Relaxed structures from a DFT study of an extra Cl atom in amorphous WN

They can include metastable forms, forms that only their symmetry keeps from distorting, and reference structures, such as a clean host or a free molecule. Many lattices were held, and may come from another functional. Learned potentials proposed many of the starting structures, and made any amorphous part.

A cell of the glass with one added Cl atom (1 Cl, 56 N and 56 W atoms), relaxed in r2SCAN:
113
Lattice="10.7631 -0.1921 -0.2054 -0.1986 11.3074 0.1342 -0.212 0.1463 10.7137" pbc="T T T"
W 7.944 -0.064 -0.046
N 4.713 8.003 0.019
W 0.305 10.554 0.167
W 2.876 -0.027 0.354
W 8.813 8.064 0.462
N 9.779 0.3 0.636
N 2.531 6.162 0.647
W 6.39 7.072 0.728
N 7.029 9.281 0.676
N 7.673 1.759 0.898
W 2.999 2.647 0.942
W 5.15 4.37 0.853
N 8.804 4.207 1.163
W 0.733 6.972 1.197
W 0.433 1.876 1.291
N -0.185 8.989 1.521
W 5.95 0.853 1.582
W 3.528 7.705 1.6
N 1.512 3.812 1.655
N 3.429 9.763 1.709
N 3.916 1.038 1.863
N 6.642 5.415 1.894
N 1.161 11.277 2.04
W 7.3 3.426 2.083
W 10.505 4.484 2.097
N 9.951 6.431 2.413
W 8.594 0.776 2.549
W 2.9 5.072 2.514
W 1.575 9.27 2.584
W 6.991 9.844 2.558
N 10.288 2.404 2.785
W 5.275 6.329 3.168
W 4.482 2.542 3.265
W 7.869 6.46 3.348
W 9.669 8.366 3.274
W 2.417 0.821 3.408
N 4.419 8.061 3.441
N 8.848 10.196 3.397
W 4.403 10.114 3.504
N 4.58 4.509 3.638
N 7.673 2.22 3.719
W 1.504 3.154 3.733
N 0.755 8.012 4.154
W 6.385 0.658 4.45
W 9.39 3.229 4.445
W 0.216 5.997 4.437
W 2.68 7.41 4.399
N 2.7 9.514 4.413
N 4.306 0.76 4.457
N 6.16 9.909 4.528
W 6.514 3.827 4.655
N 1.107 0.103 4.756
N 6.539 5.971 4.81
N 8.964 7.192 4.918
W 7.926 9.019 5.034
W 3.232 4.683 5.146
W 9.681 11.018 5.063
N 10.151 1.677 5.525
W 0.991 9.474 5.511
N 10.119 4.669 5.707
N 1.741 3.481 5.818
N 1.918 6.102 5.83
N 7.917 3.345 5.952
N 5.003 4.133 6.044
W 1.45 1.57 6.126
W 4.53 2.129 6.063
Cl 4.333 7.782 6.138
N 7.766 0.332 6.169
W 5.727 5.869 6.733
W 9.627 6.435 6.705
N 0.032 8.299 6.956
N 7.763 8.865 6.985
N 2.237 9.729 7.005
N 3.036 1.022 7.078
W 6.902 1.909 7.084
W 0.986 4.926 7.127
W 9.484 0.942 7.291
N 7.681 5.927 7.46
W 8.696 3.88 7.657
W 9.778 9.547 7.816
N 10.192 2.756 7.922
N 5.123 10.089 7.89
W 3.452 8.975 8.121
W 7.116 10.467 8.1
N 5.222 2.484 8.162
N 4.434 5.191 8.233
W 4.532 0.604 8.427
N 10.397 5.21 8.443
N 5.553 7.18 8.386
N 1.95 3.849 8.534
W 1.464 10.974 8.469
W 7.43 7.809 8.642
N 7.953 0.945 8.736
N 2.511 7.383 8.696
N 10.576 0.068 8.762
W 0.446 7.36 8.787
W 0.919 2.214 9.245
W 6.397 5.338 9.172
W 3.925 3.671 9.319
N 0.508 9.334 9.408
N 8.462 9.415 9.418
N 7.844 3.824 9.461
N 3.19 10.364 9.594
W 3.932 6.456 9.717
N 3.084 1.784 9.836
W 6.381 2.602 9.978
W 5.312 9.862 9.984
W 1.294 4.868 10.183
N 10.045 7.083 10.227
N 5.639 0.571 10.262
W 9.339 5.044 10.273
N 7.762 6.502 10.321
N -0.223 3.383 10.552

A cell of the glass after its guest was taken out (56 N and 56 W atoms), relaxed in r2SCAN:
112
Lattice="10.7631 -0.1921 -0.2054 -0.1986 11.3074 0.1342 -0.212 0.1463 10.7137" pbc="T T T"
N 4.6 7.968 0.063
W 7.737 11.131 0.058
W 0.334 10.535 0.213
W 2.92 0.004 0.392
W 8.773 8.064 0.45
N 9.771 0.258 0.633
W 6.354 7.039 0.624
N 2.5 6.175 0.723
N 6.885 9.223 0.671
N 7.651 1.691 0.916
W 5.131 4.394 0.907
W 2.996 2.693 0.96
N 8.812 4.175 1.163
W 0.396 1.855 1.315
W 0.71 6.997 1.261
W 5.958 0.756 1.595
N -0.181 8.979 1.57
N 1.506 3.821 1.673
W 3.534 7.706 1.7
N 3.458 9.78 1.775
N 3.941 1.088 1.868
N 6.67 5.425 1.902
W 7.29 3.4 2.077
W 10.502 4.472 2.105
N 1.168 11.267 2.085
N 9.993 6.41 2.494
W 8.589 0.749 2.565
W 2.873 5.093 2.598
W 7.023 9.786 2.557
W 1.613 9.262 2.706
N 10.272 2.401 2.792
W 5.268 6.312 3.165
W 4.508 2.531 3.289
W 7.888 6.511 3.327
W 9.758 8.362 3.335
W 2.442 0.814 3.416
N 8.867 10.167 3.436
N 4.483 8.045 3.548
W 4.429 10.066 3.569
N 7.67 2.209 3.733
W 1.496 3.125 3.733
N 4.586 4.493 3.666
N 0.866 7.97 4.242
W 9.372 3.264 4.443
W 6.405 0.654 4.465
N 4.334 0.768 4.497
W 0.357 5.952 4.456
N 2.758 9.506 4.522
N 6.218 9.906 4.523
W 2.819 7.399 4.64
W 6.511 3.851 4.66
N 6.566 6.036 4.776
N 1.218 0.073 4.86
N 8.981 7.182 4.944
W 7.958 8.988 5.056
W 9.736 10.986 5.084
W 3.248 4.626 5.21
N 10.125 1.667 5.475
W 1.056 9.449 5.627
N 10.145 4.688 5.689
N 1.724 3.447 5.819
N 7.915 3.407 5.98
N 1.995 6.052 5.975
W 4.543 2.172 6.107
N 5.039 4.202 6.11
N 7.766 0.353 6.169
W 1.429 1.549 6.176
N 4.366 7.526 6.221
W 5.679 6.011 6.615
W 9.611 6.41 6.713
N 0.014 8.297 7.017
N 7.805 8.909 7.015
N 3.036 1.015 7.107
W 6.941 1.946 7.086
N 2.326 9.683 7.125
W 0.977 4.863 7.168
W 9.506 0.95 7.273
N 7.651 5.999 7.456
W 3.792 8.648 7.567
W 8.736 3.881 7.691
N 5.052 10.193 7.789
N 10.262 2.764 7.889
W 9.772 9.564 7.878
W 7.073 10.494 8.077
N 5.259 2.517 8.155
N 4.511 5.43 8.352
W 4.523 0.631 8.457
N 10.439 5.193 8.511
N 1.994 3.829 8.574
N 2.465 7.462 8.617
W 7.377 7.784 8.636
W 1.549 10.905 8.559
N 7.969 0.938 8.737
W 0.431 7.353 8.805
N -0.136 0.246 8.978
W 6.388 5.374 9.091
W 0.949 2.181 9.281
W 3.986 3.742 9.371
N 7.795 3.844 9.451
N 0.535 9.307 9.458
N 8.375 9.467 9.45
N 3.232 10.44 9.633
W 3.672 6.566 9.721
N 3.063 1.843 9.855
W 5.191 9.725 9.859
W 6.353 2.573 10.009
W 1.309 4.876 10.197
N 5.658 0.506 10.262
W 9.313 5.062 10.276
N 7.783 6.496 10.292
N 10.053 7.099 10.271
N -0.236 3.309 10.559

A cell of the glass after its guest was taken out (56 N and 56 W atoms), relaxed in r2SCAN:
112
Lattice="10.7631 -0.1921 -0.2054 -0.1986 11.3074 0.1342 -0.212 0.1463 10.7137" pbc="T T T"
N 4.566 7.941 0.026
W 7.731 11.137 0.066
W 0.314 10.479 0.19
W 8.73 8.101 0.439
N 9.786 0.187 0.623
W 6.33 7.054 0.624
W 2.687 11.258 0.553
N 2.438 6.184 0.698
N 6.827 9.251 0.704
N 7.763 1.745 0.864
W 5.176 4.326 0.945
W 3.069 2.581 1.029
N 8.873 4.187 0.979
W 0.632 6.982 1.294
W 0.407 1.748 1.382
N 10.534 8.755 1.372
W 5.975 0.953 1.611
N 1.515 3.752 1.654
W 3.479 7.644 1.653
N 3.41 9.694 1.722
N 6.698 5.449 1.885
N 3.953 0.867 2.022
W 7.398 3.457 2.04
W 10.489 4.422 2.074
N 1.163 11.221 2.174
W 8.565 0.785 2.549
W 2.875 5.041 2.567
N 9.987 6.346 2.576
W 6.974 9.853 2.572
W 1.568 9.211 2.71
N 10.252 2.357 2.784
W 5.26 6.339 3.135
W 4.465 2.508 3.35
W 7.869 6.548 3.315
W 9.726 8.381 3.358
W 4.375 10.207 3.441
N 8.836 10.2 3.446
W 2.418 0.774 3.542
N 4.466 8.091 3.475
N 4.635 4.485 3.615
N 7.687 2.265 3.748
W 1.419 3.156 3.801
N 0.839 7.952 4.278
W 0.465 5.864 4.425
W 6.377 0.717 4.488
W 9.385 3.314 4.469
N 2.736 9.526 4.475
N 6.123 9.963 4.516
N 4.325 0.789 4.595
W 2.834 7.439 4.594
W 6.532 3.875 4.695
N 6.519 6.047 4.755
N 8.878 7.274 4.938
N 1.208 0.1 5
W 3.254 4.653 5.139
W 7.881 9.066 5.054
W 9.757 10.97 5.102
N 9.985 1.638 5.358
W 1.059 9.431 5.681
N 10.242 4.749 5.765
N 1.742 3.522 5.854
N 2.067 6.125 5.976
N 7.935 3.558 6.103
N 5.032 4.258 6.11
N 7.678 0.413 6.179
W 4.534 2.238 6.174
N 4.37 7.598 6.186
W 1.293 1.662 6.318
W 5.61 6.075 6.618
W 9.392 6.397 6.679
N -0.104 8.271 7.003
N 7.735 8.99 7.02
W 6.982 2.041 7.066
N 2.319 9.589 7.147
W 9.478 0.936 7.235
N 2.97 1.107 7.176
W 1.156 4.938 7.202
N 7.499 6.228 7.409
W 9.205 3.86 7.654
W 3.826 8.57 7.655
N 0.003 2.711 7.795
N 4.979 10.211 7.78
W 9.707 9.589 7.859
W 7.001 10.561 8.091
N 5.292 2.533 8.157
N 4.504 5.402 8.351
W 4.515 0.639 8.478
W 1.547 10.82 8.546
N 2.131 3.793 8.641
N 2.309 7.296 8.567
N 7.956 0.989 8.743
W 0.295 7.34 8.734
W 7.275 7.876 8.65
N -0.13 0.234 8.962
N 0.047 5.2 8.95
N 7.775 3.838 9.124
W 6.384 5.405 9.079
W 1.175 2.044 9.304
W 4.057 3.718 9.401
N 0.493 9.269 9.413
N 8.32 9.527 9.451
N 3.226 10.427 9.641
W 3.613 6.541 9.696
N 3.192 1.794 9.926
W 5.168 9.743 9.89
W 6.446 2.559 9.964
W 9.246 5.134 10.041
N 7.744 6.534 10.243
N 10.024 7.096 10.244
N 5.657 0.538 10.286
W 1.42 4.697 10.383
N -0.109 3.003 10.496

A cell of the glass with one added Cl atom (1 Cl, 56 N and 56 W atoms), relaxed in r2SCAN:
113
Lattice="10.7631 -0.1921 -0.2054 -0.1986 11.3074 0.1342 -0.212 0.1463 10.7137" pbc="T T T"
W 7.893 -0.045 -0.079
N 4.6 8.016 0.079
W 0.305 10.537 0.2
W 2.879 0.032 0.384
W 8.718 8.033 0.408
N 9.769 0.287 0.621
W 6.326 7.023 0.647
N 6.93 9.255 0.64
N 2.497 6.177 0.708
W 3.002 2.687 0.937
W 5.158 4.405 0.875
N 7.665 1.751 0.957
N 8.824 4.193 1.169
W 0.723 7.005 1.222
W 0.434 1.847 1.313
N 10.571 8.787 1.313
W 5.965 0.788 1.628
N 1.503 3.817 1.646
W 3.511 7.717 1.69
N 3.508 9.812 1.724
N 3.941 1.097 1.883
N 6.66 5.434 1.903
W 7.312 3.43 2.107
W 10.514 4.479 2.116
N 1.172 11.263 2.074
N 10.018 6.42 2.451
W 7.068 9.814 2.513
W 8.641 0.758 2.567
W 2.884 5.081 2.551
W 1.624 9.248 2.627
N 10.289 2.401 2.801
W 5.271 6.331 3.157
W 4.486 2.576 3.285
W 7.907 6.526 3.287
W 9.773 8.365 3.277
W 2.446 0.807 3.419
N 8.926 10.174 3.379
N 4.484 8.058 3.542
W 4.436 10.07 3.542
N 7.672 2.207 3.742
W 1.506 3.138 3.72
N 4.572 4.53 3.662
N 0.856 8.069 4.259
W 9.351 3.284 4.427
N 6.258 9.888 4.429
W 6.424 0.656 4.457
N 4.35 0.851 4.487
W 0.29 6.028 4.472
N 2.748 9.567 4.471
W 6.52 3.891 4.647
W 2.787 7.434 4.623
N 6.586 6.051 4.747
N 9.051 7.145 4.884
W 7.98 8.96 4.993
N 0.967 11.343 4.958
W 9.716 10.995 5.061
W 3.219 4.655 5.184
N 10.095 1.666 5.488
N 10.133 4.667 5.703
N 1.702 3.47 5.798
W 1.156 9.47 5.774
N 1.942 6.088 5.927
N 7.886 3.388 5.976
W 1.394 1.558 6.113
W 4.54 2.258 6.104
N 5.024 4.226 6.087
N 7.753 0.34 6.207
N 4.307 7.433 6.213
W 5.71 5.977 6.607
W 9.629 6.409 6.695
Cl 4.877 10.441 6.792
N 7.826 8.881 6.942
N -0.005 8.295 7.017
N 2.961 1.122 7.103
W 6.925 1.953 7.122
W 0.984 4.884 7.142
N 2.357 9.592 7.241
W 9.469 0.935 7.278
N 7.686 5.956 7.413
W 8.73 3.873 7.67
W 3.876 8.406 7.69
N 10.232 2.732 7.902
W 9.734 9.559 7.855
W 7.014 10.472 8.042
N 5.266 2.617 8.168
N 4.528 5.441 8.329
W 4.44 0.746 8.42
N 10.414 5.178 8.474
W 7.38 7.732 8.55
W 1.496 10.894 8.541
N 1.97 3.848 8.565
N 2.403 7.394 8.608
N 7.915 0.921 8.721
N 5.737 8.896 8.733
N 10.569 0.044 8.771
W 0.392 7.341 8.818
W 6.404 5.357 9.084
W 0.939 2.188 9.268
W 3.957 3.786 9.341
N 7.824 3.828 9.443
N 0.493 9.301 9.449
N 8.343 9.453 9.428
N 3.212 10.49 9.566
W 3.701 6.579 9.734
N 3.079 1.85 9.82
W 6.34 2.656 10.079
W 1.279 4.865 10.209
W 5.091 10.035 10.18
N 5.61 0.732 10.273
W 9.322 5.044 10.271
N 7.753 6.468 10.267
N 10.008 7.074 10.273
N -0.219 3.33 10.552

A cell of the glass after its guest was taken out (56 N and 56 W atoms), relaxed in r2SCAN:
112
Lattice="10.7631 -0.1921 -0.2054 -0.1986 11.3074 0.1342 -0.212 0.1463 10.7137" pbc="T T T"
W 7.93 -0.108 -0.037
N 4.58 8.009 0.021
W 0.341 10.548 0.196
W 2.924 0.019 0.399
W 8.764 8.111 0.435
W 6.333 7.087 0.608
N 9.787 0.265 0.654
N 2.5 6.172 0.739
N 6.864 9.285 0.686
N 7.685 1.728 0.927
W 5.148 4.415 0.902
W 3.016 2.697 0.993
N 8.813 4.212 1.165
W 0.719 7.015 1.234
W 0.432 1.839 1.346
N -0.187 9.001 1.545
W 5.979 0.822 1.638
N 1.501 3.82 1.682
W 3.511 7.735 1.667
N 3.484 9.799 1.756
N 3.947 1.085 1.913
N 6.677 5.463 1.867
N 1.212 11.281 2.05
W 7.285 3.419 2.08
W 10.507 4.488 2.134
N 10.018 6.433 2.458
W 8.617 0.756 2.591
W 2.885 5.1 2.58
W 1.616 9.266 2.646
W 7.005 9.82 2.569
N 10.284 2.403 2.815
W 5.254 6.33 3.135
W 4.485 2.563 3.314
W 7.883 6.527 3.278
W 9.737 8.367 3.293
N 8.865 10.163 3.445
W 2.457 0.763 3.489
N 4.458 8.059 3.521
W 4.45 10.101 3.569
N 7.663 2.229 3.74
W 1.515 3.107 3.742
N 4.566 4.529 3.699
N 0.835 8.1 4.277
W 9.345 3.272 4.447
W 6.427 0.657 4.493
N 4.368 0.798 4.515
W 0.253 6.054 4.496
N 2.738 9.587 4.472
W 6.517 3.883 4.645
W 2.769 7.426 4.603
N 6.208 9.9 4.556
N 6.57 6.053 4.736
N 0.763 11.35 4.811
N 9.062 7.118 4.876
W 7.931 8.903 4.998
W 9.629 11.025 5.128
W 3.202 4.63 5.211
N 10.114 1.701 5.518
N 10.102 4.674 5.709
W 1.135 9.537 5.735
N 1.702 3.41 5.84
N 1.914 6.05 5.904
N 7.87 3.367 6.01
W 1.403 1.464 6.086
W 4.527 2.167 6.133
N 5.006 4.16 6.112
N 4.31 7.342 6.108
N 7.8 0.358 6.206
W 5.71 5.907 6.599
W 9.634 6.424 6.715
N 7.93 8.936 6.948
N 0.042 8.318 7.009
N 3.031 1.046 7.132
W 6.926 1.928 7.125
W 0.96 4.843 7.151
N 2.479 9.695 7.167
W 9.502 0.984 7.317
N 7.666 6.004 7.429
W 3.76 8.373 7.522
W 8.726 3.895 7.693
N 10.266 2.792 7.908
W 9.787 9.565 7.866
N 5.559 9.078 8.085
W 7.11 10.48 8.051
N 5.262 2.596 8.159
N 4.529 5.447 8.339
W 4.433 0.752 8.514
N 10.423 5.212 8.488
N 2.404 7.304 8.516
W 7.285 7.822 8.544
W 1.55 10.915 8.527
N 1.994 3.866 8.604
N 7.937 0.952 8.773
W 0.417 7.358 8.811
N -0.14 0.249 8.972
W 6.4 5.379 9.1
W 0.967 2.205 9.276
W 4.002 3.772 9.371
N 0.557 9.311 9.444
N 8.349 9.443 9.418
N 7.807 3.853 9.459
N 3.262 10.48 9.613
W 3.676 6.559 9.725
N 3.096 1.863 9.882
W 5.191 9.853 9.926
W 6.372 2.578 10.03
N 7.747 6.572 10.218
N 5.638 0.561 10.32
W 1.284 4.863 10.257
W 9.316 5.068 10.285
N 10.019 7.106 10.274
N -0.218 3.308 10.568

A cell of the glass with one added Cl atom (1 Cl, 56 N and 56 W atoms), relaxed in r2SCAN:
113
Lattice="10.777 0.154 -0.0332 0.161 11.4438 -0.1716 -0.0337 -0.1687 10.7485" pbc="T T T"
W 5.614 0.617 -0.013
N 3.117 2.967 0.33
W 6.225 4.528 0.276
N 0.724 1.152 0.513
W 0.576 5.976 0.51
W 2.287 11.137 0.518
N 8.009 0.913 0.587
W 4.247 6.651 0.644
N 9.743 7.612 0.619
N 5.793 2.523 0.673
Cl 5.002 8.908 0.94
W 7.814 10.338 0.963
N 9.318 3.05 1.119
W 7.981 6.803 1.36
N 2.167 9.191 1.418
N 9.874 10.306 1.354
W 9.772 0.905 1.545
N 0.929 4.17 1.588
N 6.016 11.283 1.66
N 6.043 6.104 1.84
W 1.912 2.336 1.877
W 7.443 2.53 1.875
W 4.306 3.457 1.896
W 0.246 8.418 1.916
N 7.72 8.648 2.139
N 3.566 5.416 2.157
N 9.237 5.531 2.256
N 2.345 0.468 2.507
W 2.643 7.415 2.456
N 0.817 6.565 2.619
W 10.195 3.845 2.876
W 6.073 9.632 2.964
N 0.066 1.765 3.058
N 5.493 2.346 3.225
W 7.412 5.176 3.188
W 1.946 4.718 3.286
W 2.253 10.195 3.253
W 6.647 0.533 3.534
W 9.385 10.545 3.502
N 8.173 3.323 3.618
W 4.82 6.151 3.627
N 4.204 10.015 3.561
N 0.462 9.439 3.685
W 10.204 6.131 4.053
W 8.073 8.068 4.136
W 9.157 1.575 4.338
N 5.943 7.914 4.304
N 7.529 10.152 4.367
W 4.021 3.469 4.605
N 5.814 4.583 4.637
W 3.892 8.332 4.613
W 1.427 1.996 4.702
N 8.22 6.074 4.731
N 2.037 11.359 4.913
W 6.691 2.713 5.007
N 1.17 5.586 4.976
W 4.094 -0.003 5.197
W 10.479 8.62 5.24
N 5.894 0.916 5.424
N 3.3 1.864 5.467
N 4.627 6.474 5.826
N 10.469 1.942 5.913
W 0.141 4.04 5.934
N 2.443 7.87 5.917
W 2.76 5.702 6.09
W 10.294 11.252 6.09
W 7.792 11.356 6.088
W 2.234 9.857 6.251
W 6.281 7.706 6.407
W 8.991 6.294 6.59
W 5.325 4.582 6.674
N 9.198 4.264 6.8
N 6.798 3.159 6.915
N 6.941 5.928 7.04
N 6.735 9.678 7.036
W 8.77 2.373 7.058
W 2.475 2.826 7.141
N 10.354 7.707 7.092
W 4.9 10.527 7.226
W 8.742 9.12 7.289
N 1.585 4.553 7.392
N 1.052 10.964 7.453
W 3.874 7.641 7.585
N 7.446 1.072 7.922
N 3.381 9.631 7.887
N 4.279 3.087 7.978
N 4.061 5.575 8.044
W 0.553 9.072 8.089
W 0.553 6.032 8.229
N 1.639 1.716 8.473
N 1.864 7.557 8.5
N 4.984 0.65 8.588
W 6.078 2.439 8.639
W 5.981 6.118 8.824
N 9.704 1.988 8.927
W 6.289 8.778 8.937
N 8.304 8.287 9.125
W 0.319 0.312 9.324
W 3.403 1.702 9.401
W 8.446 0.232 9.463
N 4.763 7.585 9.463
N 7.472 3.513 9.581
N 10.592 4.864 9.551
W 3.833 4.273 9.678
W 9.149 6.474 9.687
N 6.904 10.473 9.81
N 1.076 9.872 9.949
W 9.277 3.495 10.08
W 9.833 9.217 10.136
N 7.208 6.086 10.335
N 2.569 5.75 10.478
W 1.901 7.813 10.495
N 3.71 -0.004 10.715

A cell of the glass after its guest was taken out (56 N and 56 W atoms), relaxed in r2SCAN:
112
Lattice="10.777 0.154 -0.0332 0.161 11.4438 -0.1716 -0.0337 -0.1687 10.7485" pbc="T T T"
W 5.608 0.579 0.002
W 6.252 4.487 0.245
N 3.127 2.976 0.32
N 0.718 1.179 0.509
W 0.616 6.003 0.506
W 2.276 11.15 0.549
N 7.973 0.865 0.622
W 4.323 6.609 0.584
N 9.769 7.623 0.617
N 5.777 2.489 0.67
W 7.72 10.25 0.929
N 9.318 3.026 1.095
W 7.982 6.818 1.339
N 9.801 10.289 1.344
N 2.272 9.205 1.403
W 9.773 0.891 1.526
N 0.94 4.199 1.588
N 5.903 11.157 1.62
N 6.049 6.114 1.799
W 1.911 2.36 1.858
W 7.435 2.51 1.867
W 4.307 3.47 1.9
W 0.293 8.451 1.887
N 3.588 5.435 2.194
N 9.219 5.536 2.244
N 7.677 8.594 2.157
W 2.711 7.44 2.431
N 2.339 0.526 2.551
N 0.845 6.606 2.607
W 10.197 3.858 2.856
N 0.049 1.775 3.048
W 6.041 9.576 2.965
N 5.479 2.349 3.212
W 7.375 5.169 3.169
W 2.238 10.227 3.241
W 1.962 4.738 3.298
W 6.577 0.509 3.488
N 4.182 10.008 3.549
W 9.342 10.519 3.469
N 8.169 3.323 3.59
W 4.852 6.152 3.651
N 0.446 9.457 3.66
W 10.222 6.134 4.041
W 8.066 8.036 4.161
W 9.125 1.542 4.292
N 5.931 7.906 4.335
N 7.471 10.121 4.331
W 4.011 3.511 4.647
W 3.88 8.331 4.608
W 1.398 1.965 4.684
N 5.815 4.596 4.683
N 8.238 6.042 4.716
N 2.016 11.351 4.936
W 6.692 2.69 4.987
N 1.191 5.606 4.986
W 4.062 -0.01 5.198
W 10.467 8.62 5.212
N 5.858 0.911 5.397
N 3.284 1.876 5.44
N 10.445 1.912 5.874
W 0.155 4.046 5.915
N 4.644 6.51 5.904
N 2.486 7.89 5.971
W 7.745 11.367 6.041
W 2.785 5.732 6.119
W 10.264 11.224 6.066
W 2.234 9.863 6.277
W 6.315 7.715 6.401
W 8.998 6.289 6.578
W 5.333 4.607 6.721
N 9.212 4.251 6.778
N 6.792 3.153 6.901
W 8.781 2.353 7.025
N 6.742 9.687 7.046
W 2.499 2.845 7.134
N 6.953 5.944 7.079
N 10.357 7.708 7.074
W 4.902 10.514 7.249
W 8.732 9.11 7.259
N 1.594 4.554 7.398
N 1.009 10.969 7.439
W 3.886 7.705 7.692
N 7.458 1.051 7.904
N 3.353 9.675 7.927
N 4.303 3.094 7.985
N 4.077 5.618 8.11
W 0.541 9.069 8.085
W 0.562 6.031 8.22
N 1.655 1.7 8.457
N 1.872 7.56 8.505
N 4.986 0.654 8.614
W 6.103 2.419 8.614
N 9.729 1.985 8.889
W 5.975 6.186 8.861
W 6.255 8.79 9.003
N 8.328 8.292 9.094
W 0.325 0.305 9.332
W 3.398 1.703 9.393
W 8.435 0.245 9.486
N 7.489 3.463 9.59
N 10.603 4.877 9.56
W 3.856 4.269 9.687
W 9.172 6.478 9.684
N 4.725 7.705 9.736
N 6.935 10.507 9.754
N 1.094 9.884 9.944
W 9.305 3.464 10.054
W 9.83 9.228 10.126
N 7.262 6.024 10.317
N 2.605 5.75 10.507
W 1.96 7.839 10.496
N 3.688 -0.022 10.721

A cell of the glass after its guest was taken out (56 N and 56 W atoms), relaxed in r2SCAN:
112
Lattice="10.777 0.154 -0.0332 0.161 11.4438 -0.1716 -0.0337 -0.1687 10.7485" pbc="T T T"
N 3.654 0.248 0.087
W 5.601 0.544 0.088
N 3.087 3.067 0.327
W 6.203 4.554 0.305
N 0.728 1.113 0.461
N 7.969 1.112 0.453
N 5.717 2.507 0.529
W 0.631 6.077 0.531
W 4.512 6.882 0.691
N 9.763 7.65 0.73
W 2.262 11.148 0.685
W 7.866 10.582 0.937
N 9.376 3.073 1.045
W 8.027 6.722 1.397
N 2.127 9.226 1.435
N 9.939 10.326 1.416
W 9.715 0.927 1.46
N 1.021 4.296 1.514
N 7.321 8.617 1.536
N 5.838 10.85 1.63
W 4.319 3.47 1.849
W 1.746 2.398 1.854
W 7.333 2.389 1.864
N 6.128 5.992 1.862
W 0.289 8.456 1.997
N 3.643 5.497 2.118
N 9.295 5.468 2.309
W 5.464 9 2.345
W 2.784 7.527 2.45
N 2.397 0.641 2.693
N 0.902 6.641 2.678
W 10.364 3.809 2.793
N 0.023 1.644 3.047
N 5.441 2.285 3.116
W 7.492 5.119 3.249
W 2.041 4.808 3.271
W 2.386 10.291 3.285
W 9.326 10.438 3.444
W 6.52 0.393 3.463
N 8.235 3.268 3.515
W 4.896 6.08 3.604
N 0.532 9.519 3.745
N 4.432 10.122 3.724
W 10.261 6.084 4.07
N 5.951 7.863 4.107
N 7.492 10.019 4.148
W 9.086 1.491 4.237
W 8.072 8.051 4.209
W 1.392 1.885 4.645
W 3.953 8.33 4.609
W 3.992 3.533 4.652
N 5.835 4.579 4.66
N 8.278 5.997 4.76
W 6.673 2.656 4.868
N 1.215 5.588 4.979
N 2.109 11.312 5.037
W 10.444 8.655 5.26
W 4.039 0.002 5.379
N 5.795 0.961 5.367
N 3.271 1.909 5.438
N 10.429 1.836 5.792
N 4.603 6.558 5.844
W 7.592 11.33 5.766
W 0.156 4.007 5.925
N 2.439 7.898 5.928
W 10.187 11.151 6.148
W 2.739 5.76 6.167
W 6.28 7.785 6.274
W 2.284 9.819 6.384
W 8.985 6.27 6.604
W 5.303 4.592 6.687
N 6.763 3.135 6.806
N 9.224 4.196 6.768
W 8.709 2.261 6.914
N 6.747 9.684 6.861
N 6.867 5.998 7.005
N 10.288 7.715 7.105
W 2.554 2.866 7.155
W 8.617 9.077 7.34
N 1.587 4.521 7.43
W 4.989 10.547 7.358
N 1.003 10.949 7.433
W 3.889 7.706 7.653
N 7.373 0.951 7.759
N 3.444 9.669 7.993
N 4.375 3.139 8.075
N 4.055 5.652 8.063
W 0.466 9.06 8.111
W 0.54 6.019 8.201
N 1.698 1.665 8.488
W 6.243 2.429 8.53
N 1.848 7.582 8.469
N 4.995 0.707 8.795
W 5.934 6.243 8.786
N 9.672 2.013 8.889
N 8.42 8.317 9.207
W 0.24 0.285 9.26
W 8.369 0.224 9.385
W 3.382 1.804 9.436
N 7.41 3.583 9.632
N 10.609 4.922 9.611
N 4.783 7.736 9.647
W 3.854 4.397 9.721
W 9.195 6.493 9.769
N 6.846 10.371 9.808
N 1.107 9.95 9.945
W 9.271 3.497 10.022
N 7.161 6.205 10.302
W 6.617 8.398 10.286
W 9.899 9.27 10.257
W 1.96 7.829 10.447
N 2.737 5.925 10.457
